Relaxed structures from a DFT study of the reaction AsH3(g) → AsH2* + H* (dissociative adsorption) at the two atoms of one dimer (bare Si and bare Si) on clean Si(001)-2×1, with one C atom in the nearest like top site that isn't bonded to the site

They can include metastable forms and reference structures, such as a clean host or a free molecule. Learned potentials proposed many of the starting structures, and made any amorphous part.

A slab (AsCH35Si111), relaxed in r2SCAN+rVV10 with the first 64 atoms held:
148
Lattice="15.3748 0 0 0 15.3748 0 0 0 25" pbc="T T F"
H 1.922 0.789 6
H 5.766 0.789 6
H 9.609 0.789 6
H 13.453 0.789 6
H 1.922 3.055 6
H 5.766 3.055 6
H 9.609 3.055 6
H 13.453 3.055 6
H 1.922 4.633 6
H 5.766 4.633 6
H 9.609 4.633 6
H 13.453 4.633 6
H 1.922 6.899 6
H 5.766 6.899 6
H 9.609 6.899 6
H 13.453 6.899 6
H 1.922 8.476 6
H 5.766 8.476 6
H 9.609 8.476 6
H 13.453 8.476 6
H 1.922 10.742 6
H 5.766 10.742 6
H 9.609 10.742 6
H 13.453 10.742 6
H 1.922 12.32 6
H 5.766 12.32 6
H 9.609 12.32 6
H 13.453 12.32 6
H 1.922 14.586 6
H 5.766 14.586 6
H 9.609 14.586 6
H 13.453 14.586 6
Si 1.922 1.922 6.968
Si 5.766 1.922 6.968
Si 9.609 1.922 6.968
Si 13.453 1.922 6.968
Si 1.922 5.766 6.968
Si 5.766 5.766 6.968
Si 9.609 5.766 6.968
Si 13.453 5.766 6.968
Si 1.922 9.609 6.968
Si 5.766 9.609 6.968
Si 9.609 9.609 6.968
Si 13.453 9.609 6.968
Si 1.922 13.453 6.968
Si 5.766 13.453 6.968
Si 9.609 13.453 6.968
Si 13.453 13.453 6.968
Si 0 1.922 8.327
Si 3.844 1.922 8.327
Si 7.687 1.922 8.327
Si 11.531 1.922 8.327
Si 0 5.766 8.327
Si 3.844 5.766 8.327
Si 7.687 5.766 8.327
Si 11.531 5.766 8.327
Si 0 9.609 8.327
Si 3.844 9.609 8.327
Si 7.687 9.609 8.327
Si 11.531 9.609 8.327
Si 0 13.453 8.327
Si 3.844 13.453 8.327
Si 7.687 13.453 8.327
Si 11.531 13.453 8.327
Si 3.917 0.007 9.692
Si 15.354 0.003 9.692
Si 3.849 3.844 9.679
Si 7.63 3.844 9.677
Si 11.552 3.841 9.675
Si 15.303 3.844 9.687
Si 3.916 7.682 9.689
Si 7.662 7.692 9.674
Si 11.604 7.69 9.674
Si 15.352 7.684 9.692
Si 3.866 11.531 9.689
Si 7.635 11.531 9.689
Si 11.546 11.532 9.691
Si 15.308 11.53 9.686
Si 7.66 15.371 9.676
Si 11.602 15.372 9.676
Si 1.955 0.003 10.941
Si 1.884 3.845 10.944
Si 9.59 3.838 10.925
Si 1.954 7.685 10.937
Si 9.637 7.73 10.898
Si 1.892 11.53 10.942
Si 9.634 15.324 10.903
Si 9.585 11.527 10.965
Si 5.73 3.845 11.118
Si 5.748 11.535 11.147
Si 5.81 0.022 11.165
Si 13.473 0.009 11.158
Si 13.413 3.848 11.152
Si 5.807 7.671 11.158
Si 13.472 7.68 11.158
Si 13.421 11.528 11.151
Si 9.627 1.866 12.192
Si 9.628 5.807 12.179
Si 1.922 1.923 12.273
Si 1.92 5.769 12.272
Si 1.922 9.604 12.266
Si 9.617 9.605 12.272
Si 1.922 13.454 12.268
Si 9.608 13.451 12.277
Si 5.777 9.604 12.548
Si 13.423 1.937 12.576
Si 5.797 1.969 12.572
Si 5.798 5.726 12.563
Si 13.412 5.758 12.582
Si 13.433 9.603 12.564
Si 5.774 13.465 12.557
Si 13.443 13.455 12.559
Si 7.895 5.516 13.724
Si 3.748 1.828 13.805
Si 11.358 1.81 13.805
Si 0.097 2.03 13.807
Si 7.874 2.211 13.774
Si 0.094 5.659 13.809
Si 3.751 5.863 13.798
Si 11.344 5.902 13.807
Si 3.745 9.504 13.794
Si 11.406 9.472 13.83
Si 7.82 9.649 13.771
Si 0.102 9.709 13.801
Si 0.105 13.348 13.802
Si 7.803 13.421 13.812
Si 3.741 13.566 13.801
Si 11.414 13.563 13.814
C 8.554 3.862 14.33
Si 10.358 3.858 14.403
Si 0.987 0.004 14.54
Si 2.842 3.846 14.538
Si 2.855 11.534 14.529
Si 10.539 11.518 14.52
Si 8.681 0.122 14.586
Si 0.984 7.683 14.551
Si 8.563 7.592 14.771
Si 8.319 11.524 15.201
Si 3.217 0.007 15.257
Si 10.905 0.005 15.277
Si 0.62 3.844 15.266
Si 3.228 7.685 15.254
Si 0.632 11.528 15.254
Si 10.907 7.677 15.352
H 5.813 7.702 16.665
As 7.315 7.689 16.844
H 7.522 8.881 17.729
H 7.485 6.571 17.828

A slab (AsCH35Si111), relaxed in r2SCAN+rVV10 with the first 64 atoms held:
148
Lattice="15.3748 0 0 0 15.3748 0 0 0 25" pbc="T T F"
H 1.922 0.789 6
H 5.766 0.789 6
H 9.609 0.789 6
H 13.453 0.789 6
H 1.922 3.055 6
H 5.766 3.055 6
H 9.609 3.055 6
H 13.453 3.055 6
H 1.922 4.633 6
H 5.766 4.633 6
H 9.609 4.633 6
H 13.453 4.633 6
H 1.922 6.899 6
H 5.766 6.899 6
H 9.609 6.899 6
H 13.453 6.899 6
H 1.922 8.476 6
H 5.766 8.476 6
H 9.609 8.476 6
H 13.453 8.476 6
H 1.922 10.742 6
H 5.766 10.742 6
H 9.609 10.742 6
H 13.453 10.742 6
H 1.922 12.32 6
H 5.766 12.32 6
H 9.609 12.32 6
H 13.453 12.32 6
H 1.922 14.586 6
H 5.766 14.586 6
H 9.609 14.586 6
H 13.453 14.586 6
Si 1.922 1.922 6.968
Si 5.766 1.922 6.968
Si 9.609 1.922 6.968
Si 13.453 1.922 6.968
Si 1.922 5.766 6.968
Si 5.766 5.766 6.968
Si 9.609 5.766 6.968
Si 13.453 5.766 6.968
Si 1.922 9.609 6.968
Si 5.766 9.609 6.968
Si 9.609 9.609 6.968
Si 13.453 9.609 6.968
Si 1.922 13.453 6.968
Si 5.766 13.453 6.968
Si 9.609 13.453 6.968
Si 13.453 13.453 6.968
Si 0 1.922 8.327
Si 3.844 1.922 8.327
Si 7.687 1.922 8.327
Si 11.531 1.922 8.327
Si 0 5.766 8.327
Si 3.844 5.766 8.327
Si 7.687 5.766 8.327
Si 11.531 5.766 8.327
Si 0 9.609 8.327
Si 3.844 9.609 8.327
Si 7.687 9.609 8.327
Si 11.531 9.609 8.327
Si 0 13.453 8.327
Si 3.844 13.453 8.327
Si 7.687 13.453 8.327
Si 11.531 13.453 8.327
Si 3.918 0.006 9.694
Si 15.356 0.003 9.692
Si 3.853 3.844 9.68
Si 7.627 3.844 9.676
Si 11.549 3.844 9.674
Si 15.306 3.844 9.684
Si 3.918 7.682 9.694
Si 7.657 7.69 9.676
Si 11.598 7.691 9.677
Si 15.356 7.684 9.692
Si 3.87 11.531 9.69
Si 7.627 11.531 9.685
Si 11.54 11.531 9.69
Si 15.311 11.531 9.68
Si 7.657 15.373 9.676
Si 11.598 15.371 9.677
Si 1.957 0.002 10.945
Si 1.886 3.844 10.941
Si 9.585 3.843 10.925
Si 1.956 7.686 10.944
Si 9.629 7.737 10.904
Si 1.894 11.531 10.935
Si 9.629 15.325 10.904
Si 9.573 11.531 10.957
Si 5.733 3.843 11.125
Si 13.415 3.843 11.143
Si 13.425 11.531 11.137
Si 5.81 0.016 11.17
Si 13.474 0.009 11.152
Si 5.809 7.671 11.17
Si 13.474 7.678 11.153
Si 5.749 11.53 11.154
Si 9.632 1.871 12.19
Si 9.632 5.815 12.189
Si 1.925 1.924 12.273
Si 1.926 5.764 12.273
Si 1.924 9.613 12.267
Si 9.6 9.609 12.27
Si 1.925 13.449 12.266
Si 9.6 13.453 12.27
Si 13.445 9.608 12.546
Si 13.445 13.454 12.547
Si 13.429 1.936 12.57
Si 5.803 1.965 12.577
Si 5.802 5.722 12.577
Si 13.429 5.751 12.571
Si 5.787 9.603 12.565
Si 5.788 13.458 12.566
Si 3.751 1.829 13.807
Si 11.369 1.806 13.799
Si 0.098 2.032 13.805
Si 7.885 2.193 13.773
Si 7.885 5.495 13.772
Si 0.099 5.653 13.805
Si 3.75 5.86 13.807
Si 11.369 5.882 13.799
Si 3.744 9.505 13.802
Si 11.4 9.516 13.765
Si 0.101 9.714 13.794
Si 7.814 9.668 13.831
Si 0.102 13.347 13.794
Si 7.815 13.394 13.83
Si 11.4 13.547 13.766
Si 3.744 13.558 13.802
C 8.573 3.844 14.333
Si 10.373 3.844 14.425
Si 0.983 0.003 14.531
Si 2.842 3.844 14.548
Si 0.983 7.682 14.53
Si 8.691 0.093 14.569
Si 8.692 7.595 14.569
Si 2.861 11.532 14.55
Si 10.663 11.531 14.748
Si 3.208 0.003 15.248
Si 3.207 7.685 15.249
Si 10.918 7.704 15.245
Si 10.917 15.358 15.245
Si 0.617 3.842 15.27
Si 0.621 11.53 15.257
Si 8.312 11.531 15.311
H 13.372 11.529 16.701
As 11.868 11.53 16.844
H 11.651 10.371 17.768
H 11.652 12.691 17.765

A slab (AsCH35Si111), relaxed in r2SCAN+rVV10 with the first 64 atoms held:
148
Lattice="15.3748 0 0 0 15.3748 0 0 0 25" pbc="T T F"
H 1.922 0.789 6
H 5.766 0.789 6
H 9.609 0.789 6
H 13.453 0.789 6
H 1.922 3.055 6
H 5.766 3.055 6
H 9.609 3.055 6
H 13.453 3.055 6
H 1.922 4.633 6
H 5.766 4.633 6
H 9.609 4.633 6
H 13.453 4.633 6
H 1.922 6.899 6
H 5.766 6.899 6
H 9.609 6.899 6
H 13.453 6.899 6
H 1.922 8.476 6
H 5.766 8.476 6
H 9.609 8.476 6
H 13.453 8.476 6
H 1.922 10.742 6
H 5.766 10.742 6
H 9.609 10.742 6
H 13.453 10.742 6
H 1.922 12.32 6
H 5.766 12.32 6
H 9.609 12.32 6
H 13.453 12.32 6
H 1.922 14.586 6
H 5.766 14.586 6
H 9.609 14.586 6
H 13.453 14.586 6
Si 1.922 1.922 6.968
Si 5.766 1.922 6.968
Si 9.609 1.922 6.968
Si 13.453 1.922 6.968
Si 1.922 5.766 6.968
Si 5.766 5.766 6.968
Si 9.609 5.766 6.968
Si 13.453 5.766 6.968
Si 1.922 9.609 6.968
Si 5.766 9.609 6.968
Si 9.609 9.609 6.968
Si 13.453 9.609 6.968
Si 1.922 13.453 6.968
Si 5.766 13.453 6.968
Si 9.609 13.453 6.968
Si 13.453 13.453 6.968
Si 0 1.922 8.327
Si 3.844 1.922 8.327
Si 7.687 1.922 8.327
Si 11.531 1.922 8.327
Si 0 5.766 8.327
Si 3.844 5.766 8.327
Si 7.687 5.766 8.327
Si 11.531 5.766 8.327
Si 0 9.609 8.327
Si 3.844 9.609 8.327
Si 7.687 9.609 8.327
Si 11.531 9.609 8.327
Si 0 13.453 8.327
Si 3.844 13.453 8.327
Si 7.687 13.453 8.327
Si 11.531 13.453 8.327
Si 3.917 0.007 9.692
Si 15.355 0.003 9.692
Si 3.844 3.844 9.678
Si 7.615 3.844 9.673
Si 11.536 3.844 9.683
Si 15.301 3.844 9.681
Si 3.917 7.68 9.692
Si 7.662 7.691 9.676
Si 11.605 7.689 9.676
Si 15.355 7.684 9.692
Si 3.869 11.531 9.689
Si 7.636 11.531 9.689
Si 11.551 11.531 9.688
Si 15.313 11.531 9.685
Si 7.662 15.372 9.676
Si 11.605 15.373 9.676
Si 1.956 0.003 10.942
Si 1.879 3.844 10.94
Si 9.562 3.843 10.934
Si 1.956 7.685 10.943
Si 9.637 7.731 10.9
Si 1.896 11.531 10.94
Si 9.638 15.331 10.901
Si 9.59 11.53 10.957
Si 5.722 3.843 11.119
Si 13.413 3.844 11.14
Si 5.751 11.531 11.149
Si 13.426 11.531 11.148
Si 5.81 0.022 11.165
Si 13.476 0.008 11.158
Si 5.81 7.665 11.164
Si 13.476 7.679 11.158
Si 9.613 1.864 12.197
Si 9.612 5.823 12.195
Si 1.919 1.924 12.272
Si 1.919 5.763 12.271
Si 1.927 9.609 12.268
Si 9.617 9.609 12.27
Si 1.927 13.453 12.268
Si 9.618 13.452 12.269
Si 13.426 1.94 12.569
Si 5.794 1.97 12.571
Si 5.793 5.717 12.571
Si 13.425 5.747 12.569
Si 5.78 9.598 12.553
Si 13.45 9.607 12.56
Si 5.78 13.464 12.554
Si 13.45 13.455 12.561
Si 3.744 1.83 13.805
Si 11.351 1.832 13.769
Si 0.096 2.032 13.807
Si 7.858 2.227 13.792
Si 7.858 5.46 13.791
Si 0.096 5.654 13.807
Si 3.743 5.859 13.805
Si 11.35 5.857 13.768
Si 3.748 9.497 13.799
Si 11.419 9.489 13.813
Si 7.815 9.635 13.795
Si 0.112 9.716 13.805
Si 0.113 13.344 13.805
Si 7.816 13.426 13.794
Si 3.748 13.567 13.799
Si 11.419 13.574 13.812
C 8.506 3.844 14.411
Si 0.993 0.004 14.533
Si 0.992 7.682 14.533
Si 2.875 11.532 14.533
Si 10.537 11.531 14.526
Si 8.661 0.143 14.594
Si 2.84 3.844 14.552
Si 10.348 3.845 14.554
Si 8.662 7.544 14.594
Si 8.321 11.531 15.204
Si 3.219 0.007 15.256
Si 10.9 0.031 15.252
Si 0.612 3.843 15.275
Si 3.218 7.682 15.256
Si 10.901 7.657 15.255
Si 0.653 11.53 15.26
As 10.799 3.849 16.971
H 12.236 3.873 17.405
H 10.291 2.683 17.763
H 10.249 4.991 17.77
